Relaxed structures from a DFT study of gaseous IrCp; name: (cyclopentadienyl)iridium

They can include metastable forms and fragments. An ion may have rearranged or come apart. Learned potentials proposed many of the starting structures.

The cation of IrCp (5 C, 5 H and 1 Ir atoms, charge +1, doublet), relaxed in ωB97X-D3(BJ):
11
pbc="F F F"
Ir 0.268 -0.758 -1.395
C -1.137 0.321 -0.258
C -0.744 -0.835 0.544
C 0.641 -0.745 0.76
C 1.112 0.467 0.096
C -0.009 1.185 -0.426
H -2.14 0.519 -0.608
H -1.399 -1.631 0.866
H 1.262 -1.461 1.279
H 2.141 0.797 0.065
H 0.007 2.142 -0.924

The anion of IrCp (5 C, 5 H and 1 Ir atoms, charge -1, quartet), relaxed in ωB97X-D3(BJ):
11
pbc="F F F"
Ir 0.281 -0.83 -1.503
C -1.156 0.348 -0.217
C -0.761 -0.822 0.502
C 0.65 -0.747 0.725
C 1.125 0.468 0.142
C 0.009 1.145 -0.44
H -2.163 0.597 -0.521
H -1.415 -1.612 0.838
H 1.247 -1.473 1.257
H 2.145 0.823 0.159
H 0.038 2.102 -0.942
